Relaxed surfaces of Ba3SnS5 (Pnma)

Miller indices refer to the conventional cell with roughly a = 12.4 Å, b = 9.8 Å, c = 8.6 Å. A slab's termination, or an adsorbate's site, needn't be the most stable one. Unless it was free, the lattice is the bulk crystal's, which may come from another functional.

A (010) slab (24 Ba, 40 S and 8 Sn atoms), relaxed in r2SCAN:
72
Lattice="8.8369 0 0 0 12.3257 0 0 0 35.0146" pbc="T T F"
S 2.876 0.726 8.066
S 1.543 6.889 8.066
Ba 3.772 3.828 8.476
Ba 0.646 9.991 8.476
Sn 1.639 1.22 10.043
Sn 2.78 7.383 10.043
Ba 7.94 5.964 10.149
Ba 5.316 12.127 10.149
S 1.318 3.583 10.341
S 4.748 6.092 10.291
S 3.1 9.746 10.341
S 8.508 12.255 10.291
S 5.786 2.821 10.413
S 7.469 8.983 10.413
S 2.813 0.646 12.039
S 1.605 6.808 12.039
Ba 3.591 3.873 12.621
Ba 0.828 10.036 12.621
Ba 8.075 2.226 12.793
Ba 5.18 8.389 12.793
S 7.407 5.44 13.102
S 5.848 11.603 13.102
Ba 3.397 0.215 15.032
Ba 1.022 6.378 15.032
S 0.211 0.057 15.072
S 5.719 2.585 15.082
S 1.58 3.293 15.116
Sn 6.192 4.936 15.05
S 4.207 6.22 15.072
S 7.536 8.748 15.082
S 2.838 9.456 15.116
Sn 7.063 11.099 15.05
S 7.376 5.459 17.002
S 5.88 11.622 17.002
Ba 8.108 2.272 17.34
Ba 5.148 8.434 17.34
Ba 3.689 3.891 17.675
Ba 0.729 10.054 17.675
S 2.957 0.704 18.012
S 1.461 6.867 18.012
S 5.999 2.869 19.899
S 1.301 3.577 19.932
S 4.629 6.105 19.942
S 7.257 9.032 19.899
S 3.118 9.74 19.932
S 8.626 12.268 19.942
Sn 1.774 1.227 19.964
Ba 7.815 5.948 19.983
Sn 2.645 7.39 19.964
Ba 5.44 12.11 19.983
S 2.989 0.722 21.912
S 1.43 6.885 21.912
Ba 3.657 3.937 22.222
Ba 0.761 10.1 22.222
Ba 8.009 2.289 22.394
Ba 5.246 8.452 22.394
S 7.232 5.517 22.976
S 6.024 11.68 22.976
S 1.368 3.342 24.602
S 3.05 9.505 24.602
S 0.329 0.07 24.724
S 5.737 2.58 24.674
S 4.089 6.233 24.724
S 7.519 8.743 24.674
Ba 3.521 0.199 24.865
Ba 0.897 6.362 24.865
Sn 6.057 4.943 24.972
Sn 7.198 11.106 24.972
Ba 8.191 2.335 26.538
Ba 5.065 8.498 26.538
S 7.294 5.437 26.948
S 5.961 11.6 26.948

A (011) slab (24 Ba, 40 S and 8 Sn atoms), relaxed in r2SCAN:
72
Lattice="12.3257 0 0 0 13.1874 0 0 0 27.976" pbc="T T F"
S 3.538 4.113 8.296
S 2.625 10.706 8.296
Ba 3.943 1.028 8.374
Ba 2.22 7.621 8.374
Ba 6.277 4.953 8.539
Ba 12.211 11.547 8.539
S 0.758 1.361 8.829
S 0.031 5.104 8.83
S 5.405 7.955 8.829
S 6.132 11.697 8.83
S 7.002 2.25 9.757
S 11.487 8.844 9.757
Sn 11.062 6.539 10.148
Sn 7.427 13.132 10.148
S 8.693 6.202 10.171
S 9.796 12.795 10.171
Ba 10.131 2.991 10.629
Ba 8.358 9.585 10.629
Sn 1.208 0.657 11.028
Sn 4.955 7.251 11.028
Ba 2.251 4.226 11.16
Ba 3.912 10.82 11.16
S 3.571 0.891 11.462
S 2.592 7.485 11.462
S 5.49 5.033 11.613
S 0.673 11.627 11.613
S 11.585 5.915 12.417
S 6.903 12.509 12.417
S 0.019 1.975 12.592
S 6.144 8.569 12.592
Ba 6.016 2.375 13.052
Ba 0.147 8.969 13.052
Ba 8.415 6.208 13.367
Ba 10.074 12.802 13.367
S 9.035 2.852 13.526
S 9.454 9.446 13.526
S 2.872 3.741 14.45
S 3.291 10.335 14.45
Ba 2.252 0.385 14.609
Ba 3.911 6.979 14.609
Ba 12.178 4.219 14.924
Ba 6.31 10.812 14.924
S 6.182 4.619 15.384
S 12.307 11.212 15.384
S 5.423 0.679 15.559
S 0.74 7.272 15.559
S 11.653 1.561 16.363
S 6.835 8.155 16.363
S 9.734 5.703 16.514
S 8.755 12.296 16.514
Ba 8.414 2.368 16.816
Ba 10.075 8.961 16.816
Sn 7.371 5.937 16.948
Sn 11.117 12.53 16.948
Ba 3.968 3.602 17.347
Ba 2.195 10.196 17.347
Sn 4.899 0.055 17.828
S 2.53 0.392 17.805
Sn 1.264 6.649 17.828
S 3.633 6.986 17.805
S 0.839 4.344 18.219
S 5.324 10.937 18.219
S 6.193 1.49 19.146
S 6.921 5.233 19.147
S 12.295 8.084 19.146
S 11.568 11.826 19.147
Ba 0.115 1.64 19.437
Ba 6.048 8.234 19.437
Ba 10.106 5.566 19.602
Ba 8.382 12.16 19.602
S 9.701 2.481 19.68
S 8.787 9.075 19.68

A (100) slab (12 Ba, 20 S and 4 Sn atoms), relaxed in r2SCAN:
36
Lattice="8.8369 0 0 0 9.7886 0 0 0 28.5008" pbc="T T F"
S 4.013 7.341 8.212
Ba 0.911 7.341 8.312
S 7.436 5.346 8.826
S 7.436 9.337 8.826
Sn 6.201 7.341 9.149
S 1.508 2.447 10.535
Ba 3.867 0.094 10.588
Ba 3.867 4.8 10.588
S 1.561 7.341 11.144
S 5.71 2.447 11.449
S 5.764 7.341 11.584
Ba 8.087 5.059 11.996
Ba 8.087 9.624 11.996
Sn 1.778 2.447 12.904
S 2.866 0.486 13.628
S 2.866 4.408 13.628
Ba 3.472 7.341 14.027
S 8.584 2.447 14.127
S 0.253 7.341 14.374
Ba 5.365 2.447 14.474
S 5.971 5.381 14.873
S 5.971 9.302 14.873
Sn 7.059 7.341 15.597
Ba 0.75 0.165 16.505
Ba 0.75 4.73 16.505
S 3.073 2.447 16.916
S 3.127 7.341 17.051
S 7.276 2.447 17.357
Ba 4.97 4.988 17.913
Ba 4.97 9.694 17.913
S 7.329 7.341 17.965
Sn 2.636 2.447 19.352
S 1.401 0.452 19.675
S 1.401 4.442 19.675
Ba 7.925 2.447 20.189
S 4.824 2.447 20.289

A (021) slab (36 Ba, 60 S and 12 Sn atoms), relaxed in r2SCAN with the first 66 atoms held:
108
Lattice="12.3257 0 0 0 20.2035 0 0 0 31.8997" pbc="T T F"
Ba 5.975 2.054 12.149
Ba 3.896 6.789 12.181
S 8.73 12.426 12.299
S 9.021 2.563 12.431
Sn 11.087 12.798 12.505
S 6.89 19.129 12.65
S 0.727 7.312 12.827
S 2.858 3.674 13.046
Sn 4.924 13.642 12.973
S 2.567 14.014 13.178
Ba 12.138 4.182 13.328
Ba 10.059 19.651 13.296
S 6.89 8.549 13.513
Ba 10.059 9.374 13.613
S 6.098 4.841 13.693
S 6.227 15.363 13.925
Ba 2.267 10.83 14.005
S 5.436 11.654 14.106
Ba 2.267 0.552 14.322
Ba 0.188 16.021 14.29
S 9.758 6.19 14.44
Sn 7.402 6.561 14.646
S 9.468 16.53 14.572
S 11.599 12.892 14.791
S 5.436 1.075 14.968
Sn 1.239 7.406 15.113
S 3.305 17.641 15.187
S 3.595 7.777 15.319
Ba 8.43 13.415 15.437
Ba 6.35 18.149 15.469
S 11.599 2.313 15.653
Ba 8.43 3.137 15.754
S 0.064 18.808 15.833
Ba 3.896 4.593 16.146
S 12.261 9.126 16.066
S 0.727 5.418 16.246
Ba 5.975 9.785 16.431
Ba 3.896 14.519 16.463
S 8.73 20.157 16.58
S 9.021 10.293 16.713
Sn 11.087 0.325 16.786
S 6.89 6.655 16.932
S 0.727 15.042 17.109
Sn 4.924 1.169 17.254
S 2.858 11.404 17.328
S 2.567 1.541 17.46
Ba 10.059 7.178 17.577
Ba 12.138 11.913 17.61
S 6.89 16.28 17.794
Ba 10.059 17.104 17.895
S 6.098 12.571 17.974
S 6.227 2.89 18.207
Ba 2.267 18.56 18.287
S 5.436 19.385 18.387
Ba 0.188 3.548 18.572
Ba 2.267 8.283 18.604
S 9.758 13.92 18.721
S 9.468 4.057 18.853
Sn 7.402 14.292 18.927
S 11.599 0.419 19.073
S 5.436 8.805 19.249
Sn 1.239 15.136 19.395
S 3.305 5.168 19.469
S 3.595 15.508 19.601
Ba 8.43 0.942 19.718
Ba 6.35 5.676 19.75
Ba 3.933 18.63 8.357
S 0.925 19.815 8.391
S 6.822 0.807 9.111
S 2.652 16.033 9.189
Ba 12.22 16.989 9.332
S 6.232 17.021 9.609
Ba 9.873 1.556 9.797
Ba 2.268 12.957 10.281
S 9.705 18.656 10.279
Sn 7.312 19.006 10.294
S 5.396 13.571 10.653
Sn 1.337 20.1 10.726
S 3.692 20.091 11.141
S 3.481 9.892 11.182
Ba 6.254 10.652 11.311
S 11.553 14.805 11.309
S 12.32 10.98 11.643
S 12.221 1.461 11.747
Ba 8.399 15.701 11.743
S 0.701 18.168 12.047
Ba 3.858 17.037 12.084
Ba 8.467 10.897 19.815
S 11.625 9.766 19.852
S 0.104 6.269 20.152
Ba 3.927 12.233 20.156
S 0.006 16.954 20.257
S 0.773 13.129 20.591
Ba 6.072 17.282 20.588
S 8.845 18.042 20.718
S 8.634 7.843 20.758
Sn 10.989 7.834 21.173
S 6.929 14.363 21.246
Sn 5.013 8.928 21.606
S 2.621 9.278 21.62
Ba 10.058 14.977 21.619
Ba 2.452 6.175 22.103
S 6.094 10.913 22.29
Ba 0.105 10.945 22.568
S 9.674 11.901 22.711
S 5.504 6.923 22.788
S 11.4 8.119 23.509
Ba 8.393 9.304 23.543
